Relaxed structures from a DFT study of these cases:
- an O vacancy with added H and F near the interface of amorphous HfO2 on amorphous InGa3Zn2O8
- an O vacancy near the interface of amorphous HfO2 on amorphous InGa3Zn2O8

They can include metastable forms and reference structures, such as a clean host or a free molecule. Learned potentials proposed many of the starting structures, and made any amorphous part.

A periodic cell (FGa30HHf40In10O159Zn20, charge +2), relaxed in r2SCAN:
261
Lattice="11 0 0 0 11 0 0 0 25.96" pbc="T T T"
O 6.335 8.365 0
Ga 0.888 4.845 0.204
O 0.639 1.317 0.337
Ga 1.829 9.339 0.539
O 4.53 5.732 0.725
O 4.277 10.977 0.654
O 0.605 7.99 0.794
O 10.283 5.818 0.946
O 3.47 8.448 0.909
Zn 4.765 1.878 0.986
In 9.738 2.434 1.079
O 7.689 9.95 1.341
Zn 7.28 0.845 1.733
O 1.842 5.487 1.702
O 7.184 5.859 1.713
Zn 7.085 7.958 1.801
In 9.777 9.813 1.839
O 1.02 10.343 1.91
Ga 1.393 1.276 2.102
O 6.214 2.603 2.139
Zn 5.716 4.563 2.083
Ga 4.495 9.758 2.093
O 3.147 2.008 2.167
Ga 0.507 6.757 2.28
O 9.055 7.768 2.328
O 0.585 3.015 2.361
O 9.333 0.858 2.466
O 8.889 3.707 2.541
Ga 8.895 5.59 2.529
In 3.464 6.754 2.462
Zn 2.637 3.818 2.707
O 5.225 8.058 2.866
O 5.754 0.035 2.981
O 1.693 7.845 3.178
O 4.243 4.884 3.381
O 3.325 10.146 3.469
Zn 7.555 2.846 3.619
O 10.58 5.774 3.563
Zn 4.041 0.99 3.686
Ga 1.481 9.658 3.717
Ga 0.16 4.042 3.873
O 1.145 0.729 4.04
O 10.296 9.624 3.991
O 8.157 6.033 4.291
In 10.054 0.778 4.497
In 9.06 7.925 4.487
Ga 6.721 10.61 4.465
O 1.889 4.253 4.566
Ga 5.448 7.849 4.717
O 7.094 8.85 4.693
O 7.981 0.944 4.926
O 3.453 6.881 4.871
O 10.215 2.933 5
O 6.601 3.524 5.098
Ga 3.458 5.032 5.163
O 3.658 1.927 5.258
Ga 7.188 5.166 5.539
O 1.615 9.362 5.6
O 5.851 6.393 5.723
O 5.829 0.185 5.976
In 1.887 1.161 5.987
Zn 5.039 2.867 6.127
Ga 2.744 8.04 6.082
O 4.558 8.654 6.369
O 9.711 7.876 6.466
O 10.764 0.289 6.555
Ga 7.387 1.081 6.744
Zn 10.989 9.295 6.677
Ga 10.428 3.349 6.77
O 4.061 4.487 6.85
Ga 4.713 10.343 7.135
O 10.436 5.106 7.237
O 1.053 2.613 7.25
O 7.839 5.194 7.299
O 3.014 0.009 7.443
Zn 5.599 7.161 7.433
O 9.045 2.288 7.529
O 6.244 2.294 7.559
Ga 9.031 6.614 7.624
O 2.013 7.445 7.673
O 8.23 10.713 7.763
Zn 0.877 5.905 8.05
Ga 9.834 0.597 8.167
O 7.329 7.621 8.255
In 7.663 3.565 8.623
O 0.375 9.784 8.676
O 5.715 10.392 8.671
Ga 4.152 4.595 8.765
O 4.5 6.562 8.933
Ga 7.382 9.39 8.873
Ga 2.175 10.274 8.919
Zn 1.754 2.459 8.952
Zn 5.391 1.47 9.177
O 3.715 2.812 9.213
O 10.149 6.875 9.186
O 2.267 5.4 9.411
Ga 2.788 7.349 9.416
O 3.445 9.12 9.593
O 5.987 4.524 9.703
O 1.968 0.698 10.046
O 9.799 0.945 9.993
O 7.118 1.994 9.995
Ga 10.674 8.643 10.001
O 8.889 9.266 10.123
In 6.259 6.577 10.247
O 8.791 4.147 10.453
O 6.343 8.771 10.537
O 0.818 3.028 10.557
O 1.317 7.805 10.609
Ga 9.51 5.852 10.657
Ga 4.808 9.866 10.727
O 4.828 0.704 10.884
Ga 8.211 0.918 10.977
Ga 1.58 4.626 11.002
Zn 0.376 0.435 11.05
O 8.102 6.815 11.218
In 3.263 1.969 11.272
Zn 6.985 3.488 11.374
O 3.254 4.066 11.633
O 0.024 5.426 11.609
Ga 7.914 8.741 11.688
O 0.028 9.587 11.849
In 10.081 3.121 12.021
O 5.107 6.581 11.976
O 7.643 10.635 12.155
O 8.073 2.13 12.466
Ga 1.104 8.082 12.5
O 4.4 9.401 12.464
Ga 3.929 5.404 12.613
O 10.819 1.242 12.703
F 5.812 3.859 12.906
O 2.27 6.44 12.9
O 2.807 1.183 13.138
Zn 5.625 8.053 13.192
O 1.012 3.648 13.261
O 10.574 7.38 13.387
O 7.544 8.242 13.416
Zn 10.26 10.45 13.419
O 9.438 4.424 13.591
Zn 3.281 10.294 13.664
Hf 0.223 5.486 13.802
Hf 7.219 0.717 13.97
H 4.342 1.792 14.081
O 1.941 8.731 14.12
Hf 1.229 1.924 14.234
O 4.208 5.312 14.463
Zn 8.885 7.357 14.505
O 8.753 10.672 14.639
O 5.133 1.909 14.666
Hf 3.071 7.107 14.835
O 4.886 7.979 14.993
O 0.362 0.048 15.119
Hf 5.549 3.997 15.093
O 7.889 2.092 15.309
O 10.449 2.445 15.256
O 1.607 5.741 15.312
O 6.041 10.569 15.258
O 7.168 5.006 15.436
Hf 9.032 3.985 15.594
O 10.058 5.798 15.58
O 3.02 10.686 15.55
O 2.378 2.663 15.666
Hf 9.588 0.882 16.073
O 7.969 7.771 16.196
Hf 1.303 9.608 16.302
Hf 4.603 0.534 16.444
Hf 6.206 8.766 16.387
O 2.546 7.812 16.657
O 10.878 8.056 16.698
O 5.277 3.93 17.018
Hf 0.617 6.154 17.027
O 0.102 3.995 17.105
O 10.24 10.388 17.43
Hf 1.941 3.135 17.488
O 8.464 4.333 17.541
O 5.464 7.256 17.576
O 4.809 9.827 17.597
O 6.076 1.222 17.681
Hf 6.879 5.671 17.753
Hf 9.122 8.501 17.797
O 3.557 1.809 17.94
O 9.404 1.818 17.878
O 7.48 9.735 17.887
O 2.255 5.075 18.004
O 2.14 10.11 17.98
Hf 3.608 8.16 18.455
O 1.009 1.668 18.559
O 8.202 6.869 18.708
Hf 5.355 2.853 18.824
Hf 10.005 3.647 18.828
O 10.724 5.802 18.871
O 1.649 7.644 19.104
Hf 10.234 0.462 19.204
Hf 6.612 0.074 19.343
O 6.081 4.815 19.331
Hf 2.753 0.47 19.428
O 10.1 8.47 19.579
O 3.832 6.534 19.691
O 7.024 2.153 19.844
Hf 1.769 5.729 19.937
O 4.749 0.973 20.027
O 0.821 3.888 20.138
O 3.481 9.503 20.063
O 8.514 10.842 20.146
O 8.813 4.535 20.161
O 0.845 10.789 20.268
O 9.919 2.123 20.431
O 4.235 3.465 20.414
Hf 9.444 6.475 20.445
Hf 0.876 8.792 20.636
O 6.255 9.809 20.966
O 2.418 1.661 21.12
Hf 4.74 5.356 21.156
O 0.375 6.772 21.309
Hf 7.692 3.299 21.365
O 8.109 7.696 21.35
Hf 0.603 2.365 21.509
O 2.663 5.593 21.741
O 6.631 4.917 21.939
Hf 4.45 9.064 21.876
Hf 8.188 9.641 21.857
Hf 4.265 2.044 22.028
O 5.343 7.197 22.013
O 10.322 9.466 22
O 2.34 8.431 22.105
O 9.103 5.609 22.402
O 6.272 2.163 22.516
O 4.258 10.983 22.518
O 4.265 3.998 22.893
Hf 7.256 6.67 22.943
O 8.742 2.808 23.002
O 0.492 3.531 23.092
Hf 1.67 6.766 23.102
O 0.467 0.963 23.196
O 7.268 8.701 23.513
O 8.729 10.77 23.533
Hf 10.735 10.185 23.812
Hf 9.652 4.421 23.929
O 3.192 1.728 24.015
O 0.369 8.212 23.979
O 4.311 8.929 24.017
Hf 7.126 2.187 24.437
O 3.142 6.367 24.399
O 0.341 5.795 24.514
O 5.831 5.96 24.462
Hf 1.283 2.206 24.644
Hf 3.936 10.867 24.556
O 6.084 0.298 24.686
O 8.555 6.475 24.682
Hf 4.168 4.48 24.796
O 1.917 10.28 24.93
O 8.048 3.9 25.127
Hf 7.523 9.967 25.174
O 5.433 2.99 25.402
Hf 10.223 7.358 25.406
Hf 4.668 7.457 25.367
O 10.701 3.492 25.519
O 2.349 3.836 25.466
O 9.641 9.407 25.546
Zn 7.221 5.484 25.818
O 8.219 1.238 25.898

A periodic cell (FGa30HHf40In10O159Zn20, charge +2), relaxed in r2SCAN:
261
Lattice="11 0 0 0 11 0 0 0 25.96" pbc="T T T"
O 6.294 8.398 0.007
Ga 0.858 4.868 0.194
O 0.625 1.339 0.356
Ga 1.81 9.363 0.536
O 4.51 5.752 0.72
O 4.267 10.982 0.659
O 0.552 8.041 0.812
O 10.264 5.841 0.945
O 3.442 8.458 0.913
Zn 4.758 1.885 0.977
In 9.743 2.425 1.088
O 7.686 9.962 1.335
Zn 7.276 0.849 1.734
O 1.825 5.501 1.69
O 7.172 5.861 1.708
Zn 7.072 7.967 1.795
In 9.774 9.809 1.838
O 1.022 10.359 1.92
Ga 1.397 1.279 2.116
O 6.212 2.597 2.132
Zn 5.713 4.561 2.069
Ga 4.489 9.754 2.094
O 3.148 2.013 2.169
Ga 0.501 6.77 2.276
O 9.033 7.774 2.328
O 0.59 3.017 2.384
O 9.333 0.853 2.478
O 8.893 3.711 2.531
Ga 8.893 5.593 2.512
In 3.462 6.747 2.463
Zn 2.62 3.825 2.696
O 5.222 8.052 2.864
O 5.762 0.025 2.991
O 1.699 7.839 3.179
O 4.246 4.861 3.365
O 3.327 10.146 3.473
Zn 7.556 2.858 3.596
O 10.581 5.78 3.561
Zn 4.057 0.991 3.675
Ga 1.488 9.648 3.72
Ga 0.166 4.051 3.89
O 10.318 9.604 3.993
O 1.159 0.717 4.055
O 8.162 6.014 4.279
In 10.077 0.763 4.507
In 9.077 7.9 4.487
Ga 6.736 10.578 4.463
O 1.9 4.258 4.574
Ga 5.468 7.805 4.711
O 7.108 8.816 4.687
O 3.485 6.849 4.856
O 8.019 0.877 4.957
O 10.228 2.923 5.008
O 6.625 3.492 5.095
Ga 3.493 4.994 5.161
O 3.689 1.899 5.266
Ga 7.222 5.131 5.537
O 1.644 9.328 5.607
O 5.882 6.354 5.727
O 5.87 0.129 6
In 1.934 1.093 5.995
Zn 5.087 2.81 6.139
Ga 2.772 7.999 6.076
O 4.591 8.596 6.374
O 9.741 7.83 6.465
O 10.809 0.249 6.572
Zn 0.012 9.255 6.676
Ga 7.444 0.989 6.767
Ga 10.487 3.298 6.779
O 4.11 4.44 6.844
Ga 4.763 10.271 7.15
O 1.117 2.57 7.25
O 7.901 5.14 7.284
O 10.496 5.054 7.255
Zn 5.656 7.123 7.438
O 3.068 10.947 7.443
O 6.318 2.234 7.554
O 9.124 2.231 7.555
Ga 9.107 6.547 7.624
O 2.077 7.367 7.667
O 8.302 10.653 7.816
Zn 0.95 5.828 8.07
Ga 9.906 0.551 8.204
O 7.392 7.548 8.289
In 7.735 3.506 8.609
O 0.429 9.719 8.677
O 5.784 10.299 8.677
Ga 4.223 4.527 8.761
Zn 1.841 2.371 8.935
O 4.578 6.49 8.941
Ga 7.469 9.315 8.918
Ga 2.232 10.189 8.909
Zn 5.492 1.384 9.164
O 3.806 2.727 9.174
O 10.222 6.822 9.196
O 2.339 5.312 9.418
Ga 2.868 7.271 9.403
O 3.524 9.043 9.556
O 6.07 4.454 9.689
O 2.059 0.611 10.034
O 9.886 0.897 10.041
O 7.219 1.899 9.982
Ga 10.76 8.592 10.027
In 6.356 6.514 10.24
O 8.978 9.195 10.18
O 8.864 4.09 10.439
O 0.978 2.888 10.605
O 1.406 7.726 10.592
O 6.456 8.722 10.571
Ga 9.604 5.798 10.66
Ga 4.888 9.784 10.693
O 4.946 0.62 10.876
Ga 8.281 0.829 11.009
Ga 1.706 4.514 11.033
Zn 0.484 0.41 11.088
In 3.378 1.892 11.218
Zn 7.051 3.41 11.333
O 8.186 6.729 11.255
O 3.422 3.999 11.573
O 0.087 5.221 11.59
Ga 8.017 8.64 11.757
O 0.177 9.572 11.85
In 10.155 3.059 11.971
O 5.216 6.528 11.968
O 7.797 10.554 12.246
O 4.436 9.271 12.403
O 8.131 2.083 12.463
Ga 1.235 8.021 12.472
Ga 4.039 5.344 12.588
O 10.903 1.225 12.768
F 5.893 3.877 12.838
O 2.395 6.356 12.905
O 2.952 1.051 13.065
O 10.708 7.271 13.202
Zn 5.677 7.998 13.207
O 1.304 3.637 13.29
Zn 10.361 10.332 13.443
O 7.596 8.129 13.477
O 9.712 4.197 13.698
Zn 3.436 10.197 13.658
Hf 0.32 5.47 13.783
Hf 7.388 0.689 14.034
H 4.661 1.934 13.976
Hf 1.425 1.876 14.115
O 2.034 8.631 14.126
O 4.334 5.287 14.447
O 5.382 2.02 14.635
Zn 8.504 6.916 14.659
O 8.9 10.636 14.719
Hf 3.154 7.024 14.854
Hf 5.796 4.099 15.025
O 4.928 7.968 15.016
O 7.462 5.067 15.125
O 0.504 10.946 15.073
O 8.239 2.101 15.288
O 6.055 10.669 15.251
O 1.657 5.666 15.368
O 10.079 5.904 15.509
O 3.215 10.472 15.549
O 2.79 2.259 15.62
O 0.009 2.413 15.575
Hf 9.25 3.971 15.729
Hf 9.816 0.883 16.088
Hf 1.425 9.538 16.229
Hf 4.457 0.821 16.34
O 7.781 7.677 16.362
Hf 6.123 8.927 16.46
O 2.566 7.741 16.677
O 10.875 8.121 16.701
O 5.516 4.119 16.955
Hf 0.629 6.243 17.044
O 10.952 4.178 17.097
Hf 1.76 3.062 17.198
O 8.395 4.467 17.526
O 10.167 10.441 17.481
O 5.964 1.357 17.598
O 5.376 7.393 17.667
O 4.835 10.003 17.747
O 9.423 1.925 17.84
Hf 6.854 5.848 17.84
Hf 9.099 8.549 17.79
O 7.477 9.814 17.851
O 2.127 10.179 17.925
O 3.489 1.999 17.977
O 2.169 4.906 18.022
O 0.973 1.778 18.488
Hf 3.58 8.23 18.49
Hf 5.299 2.99 18.779
O 8.18 6.976 18.818
Hf 9.957 3.752 18.889
O 10.688 5.874 18.881
O 1.597 7.648 19.047
Hf 6.442 0.106 19.249
Hf 10.085 0.522 19.229
Hf 2.68 0.578 19.387
O 5.995 4.959 19.368
O 10.084 8.549 19.565
O 3.758 6.588 19.707
O 6.921 2.228 19.789
Hf 1.732 5.729 19.921
O 4.659 1.011 20.003
O 3.291 9.562 20.1
O 8.375 10.908 20.12
O 8.73 4.621 20.176
O 0.757 10.891 20.213
O 0.657 3.976 20.254
O 9.822 2.185 20.434
O 4.237 3.513 20.434
Hf 9.438 6.553 20.488
Hf 0.889 8.867 20.588
O 6.154 9.827 20.906
O 2.353 1.738 21.109
Hf 4.702 5.408 21.178
Hf 7.621 3.322 21.346
O 0.37 6.857 21.29
O 8.078 7.756 21.374
Hf 0.523 2.384 21.53
O 2.608 5.609 21.737
Hf 8.099 9.702 21.828
Hf 4.381 9.11 21.88
Hf 4.217 2.087 22.017
O 6.605 4.957 21.96
O 5.296 7.244 22.018
O 10.273 9.534 21.956
O 2.292 8.477 22.128
O 9.099 5.684 22.43
O 4.22 0.026 22.517
O 6.233 2.189 22.507
O 4.231 4.032 22.901
O 8.709 2.844 22.97
Hf 7.219 6.719 22.954
O 0.459 3.544 23.119
Hf 1.629 6.802 23.09
O 0.423 0.986 23.206
O 7.185 8.76 23.497
O 8.671 10.807 23.512
Hf 10.671 10.205 23.779
Hf 9.628 4.439 23.917
O 3.159 1.76 24.016
O 0.314 8.24 23.963
O 4.275 8.968 24.015
Hf 7.101 2.215 24.43
O 3.103 6.397 24.396
O 0.306 5.824 24.513
O 5.793 5.997 24.459
Hf 3.909 10.904 24.56
O 6.055 0.338 24.692
Hf 1.256 2.221 24.654
O 8.497 6.555 24.702
Hf 4.135 4.509 24.803
O 1.901 10.31 24.935
O 8.01 3.943 25.091
Hf 7.487 9.992 25.169
O 5.408 3.018 25.403
Hf 10.189 7.388 25.404
Hf 4.63 7.489 25.358
O 10.666 3.513 25.526
O 2.318 3.856 25.468
O 9.6 9.436 25.523
Zn 7.184 5.515 25.808
O 8.201 1.275 25.893

A periodic cell (FGa30HHf40In10O159Zn20, charge +2), relaxed in r2SCAN:
261
Lattice="11 0 0 0 11 0 0 0 25.96" pbc="T T T"
O 6.294 8.389 0.007
Ga 0.855 4.859 0.197
O 0.625 1.337 0.358
Ga 1.809 9.356 0.538
O 4.509 5.742 0.723
O 4.268 10.981 0.66
O 0.554 8.031 0.809
O 3.444 8.454 0.917
Zn 4.756 1.885 0.976
O 10.261 5.834 0.951
In 9.737 2.425 1.085
O 7.68 9.962 1.334
Zn 7.271 0.85 1.728
O 1.823 5.498 1.692
O 7.173 5.857 1.706
Zn 7.071 7.963 1.793
In 9.771 9.812 1.835
O 1.02 10.357 1.921
Ga 1.395 1.28 2.115
O 6.208 2.601 2.132
Zn 5.707 4.564 2.07
Ga 4.488 9.755 2.095
O 3.147 2.014 2.172
Ga 0.499 6.768 2.276
O 9.033 7.777 2.326
O 0.588 3.018 2.384
O 9.33 0.854 2.476
O 8.891 3.709 2.536
Ga 8.891 5.591 2.513
In 3.459 6.749 2.465
Zn 2.62 3.826 2.701
O 5.221 8.052 2.869
O 5.759 0.03 2.993
O 1.696 7.84 3.181
O 4.243 4.868 3.374
O 3.326 10.147 3.476
Zn 7.549 2.861 3.598
O 10.578 5.782 3.565
Zn 4.054 0.993 3.678
Ga 1.485 9.65 3.721
Ga 0.164 4.053 3.89
O 10.313 9.612 3.995
O 1.158 0.722 4.055
O 8.156 6.024 4.278
In 10.076 0.772 4.506
In 9.073 7.908 4.484
Ga 6.736 10.588 4.465
O 1.897 4.258 4.578
Ga 5.466 7.815 4.717
O 7.105 8.826 4.692
O 3.478 6.856 4.867
O 8.018 0.891 4.956
O 10.229 2.93 5.016
O 6.618 3.506 5.096
Ga 3.484 5.002 5.168
O 3.689 1.903 5.271
Ga 7.216 5.144 5.538
O 1.637 9.336 5.609
O 5.88 6.369 5.739
O 5.874 0.141 6.004
In 1.928 1.109 5.997
Zn 5.082 2.824 6.141
Ga 2.767 8.011 6.081
O 4.586 8.606 6.38
O 9.732 7.849 6.465
O 10.803 0.271 6.578
Zn 0.001 9.279 6.674
Ga 7.45 1.004 6.767
Ga 10.491 3.309 6.785
O 4.105 4.455 6.856
Ga 4.76 10.284 7.146
O 1.124 2.59 7.255
O 10.489 5.068 7.263
O 7.893 5.16 7.287
O 3.065 10.957 7.445
Zn 5.646 7.132 7.451
O 9.125 2.246 7.565
O 6.32 2.25 7.552
Ga 9.103 6.565 7.623
O 2.072 7.387 7.678
O 8.303 10.67 7.825
Zn 0.942 5.846 8.076
Ga 9.907 0.567 8.225
O 7.382 7.563 8.306
In 7.731 3.525 8.606
O 0.423 9.757 8.679
O 5.779 10.308 8.676
Ga 4.211 4.542 8.775
Zn 1.846 2.381 8.942
Ga 7.463 9.334 8.923
Ga 2.23 10.218 8.92
O 4.57 6.51 8.97
Zn 5.499 1.38 9.152
O 3.813 2.733 9.179
O 10.223 6.859 9.188
O 2.324 5.332 9.431
Ga 2.854 7.294 9.412
O 3.514 9.066 9.582
O 6.062 4.479 9.704
O 2.066 0.648 10.034
O 7.215 1.92 9.977
Ga 10.754 8.637 10.03
O 9.874 0.916 10.066
O 8.972 9.223 10.185
In 6.361 6.54 10.259
O 8.845 4.136 10.426
O 0.902 2.911 10.574
Ga 9.604 5.836 10.647
O 1.394 7.771 10.602
O 6.453 8.744 10.592
Ga 4.88 9.791 10.72
O 4.979 0.623 10.883
Ga 8.26 0.855 11.029
Ga 1.675 4.496 11.033
Zn 0.503 0.49 11.125
In 3.428 1.892 11.233
Zn 6.999 3.431 11.322
O 8.194 6.763 11.262
O 3.426 4.012 11.522
O 0.082 5.268 11.588
Ga 8.029 8.68 11.77
In 10.09 3.093 11.934
O 0.173 9.634 11.862
O 5.243 6.556 12.025
O 7.814 10.587 12.278
O 4.436 9.293 12.44
O 8.076 2.137 12.465
Ga 4.024 5.374 12.511
Ga 1.232 8.099 12.473
O 10.855 1.313 12.792
F 5.874 4.035 12.819
O 2.767 0.954 12.946
O 2.439 6.416 12.905
O 1.395 3.715 13.249
O 10.742 7.317 13.222
Zn 5.719 8.068 13.225
Zn 10.322 10.395 13.441
O 7.631 8.146 13.486
O 9.779 4.198 13.698
Zn 3.441 10.26 13.681
Hf 0.341 5.507 13.77
Hf 7.367 0.756 14.082
Hf 1.441 1.939 14.073
O 2.05 8.695 14.146
O 4.137 5.038 14.465
O 5.678 2.034 14.674
H 3.377 4.455 14.705
Zn 8.527 6.922 14.663
Hf 3.14 7.116 14.844
O 8.908 10.668 14.759
Hf 5.915 3.985 15.005
O 4.976 7.838 15.013
O 0.546 10.973 15.049
O 7.53 5.037 15.092
O 8.358 2.136 15.297
O 6.053 10.606 15.25
O 1.707 5.678 15.36
O 2.894 2.485 15.49
O 10.124 5.922 15.502
O 0.123 2.427 15.613
O 3.257 10.601 15.58
Hf 9.307 3.983 15.734
Hf 9.886 0.888 16.087
Hf 4.555 1.022 16.128
Hf 1.421 9.581 16.255
O 7.803 7.652 16.364
Hf 6.148 8.901 16.504
O 2.594 7.787 16.665
O 10.915 8.12 16.688
O 5.553 4.062 16.921
O 10.977 4.196 17.105
Hf 0.666 6.247 17.062
Hf 1.789 3.076 17.161
O 8.425 4.444 17.52
O 10.266 10.428 17.46
O 5.933 1.284 17.58
O 5.383 7.278 17.616
O 9.457 1.901 17.847
Hf 6.87 5.813 17.85
Hf 9.138 8.529 17.773
O 7.55 9.816 17.804
O 3.503 2.001 17.884
O 2.172 10.152 17.94
O 2.192 4.907 18.012
O 4.96 9.802 17.956
O 1.019 1.784 18.459
Hf 3.622 8.191 18.504
Hf 5.298 2.945 18.772
O 8.197 6.967 18.812
Hf 9.978 3.732 18.89
O 10.701 5.868 18.88
O 1.612 7.612 19.025
Hf 6.403 0.025 19.223
Hf 10.067 0.482 19.232
Hf 2.677 0.589 19.338
O 6.012 4.907 19.365
O 10.111 8.549 19.549
O 3.777 6.558 19.722
O 6.916 2.19 19.766
Hf 1.742 5.708 19.931
O 4.64 0.998 19.971
O 3.243 9.525 20.128
O 8.358 10.865 20.104
O 8.75 4.602 20.179
O 0.76 10.889 20.19
O 0.666 3.958 20.251
O 9.834 2.154 20.425
O 4.233 3.492 20.423
Hf 9.451 6.548 20.485
Hf 0.935 8.863 20.571
O 6.143 9.808 20.923
O 2.353 1.722 21.1
Hf 4.709 5.38 21.189
Hf 7.61 3.297 21.319
O 0.388 6.851 21.277
O 8.081 7.748 21.365
Hf 0.526 2.356 21.528
O 2.612 5.593 21.747
Hf 8.098 9.691 21.826
Hf 4.369 9.094 21.887
O 10.282 9.534 21.943
Hf 4.208 2.067 22.009
O 6.617 4.941 21.957
O 5.296 7.226 22.021
O 2.284 8.466 22.157
O 9.115 5.692 22.428
O 4.214 0.014 22.516
O 6.228 2.171 22.492
O 8.703 2.839 22.948
O 4.234 4.014 22.898
Hf 7.223 6.709 22.95
O 0.457 3.529 23.113
Hf 1.621 6.787 23.095
O 0.426 0.974 23.206
O 7.194 8.744 23.5
O 8.672 10.797 23.509
Hf 10.671 10.191 23.77
Hf 9.628 4.426 23.903
O 3.156 1.752 24.013
O 0.299 8.224 23.96
O 4.278 8.96 24.02
Hf 7.099 2.206 24.416
O 3.103 6.387 24.398
O 0.303 5.812 24.519
O 5.792 5.984 24.459
Hf 3.908 10.896 24.56
O 6.054 0.329 24.685
Hf 1.254 2.215 24.653
O 8.494 6.54 24.702
Hf 4.134 4.499 24.8
O 1.901 10.3 24.936
O 8.01 3.931 25.077
Hf 7.486 9.983 25.168
O 5.409 3.009 25.397
Hf 10.181 7.378 25.407
Hf 4.631 7.478 25.359
O 10.662 3.507 25.522
O 2.317 3.848 25.468
O 9.597 9.428 25.524
Zn 7.185 5.499 25.807
O 8.196 1.272 25.888
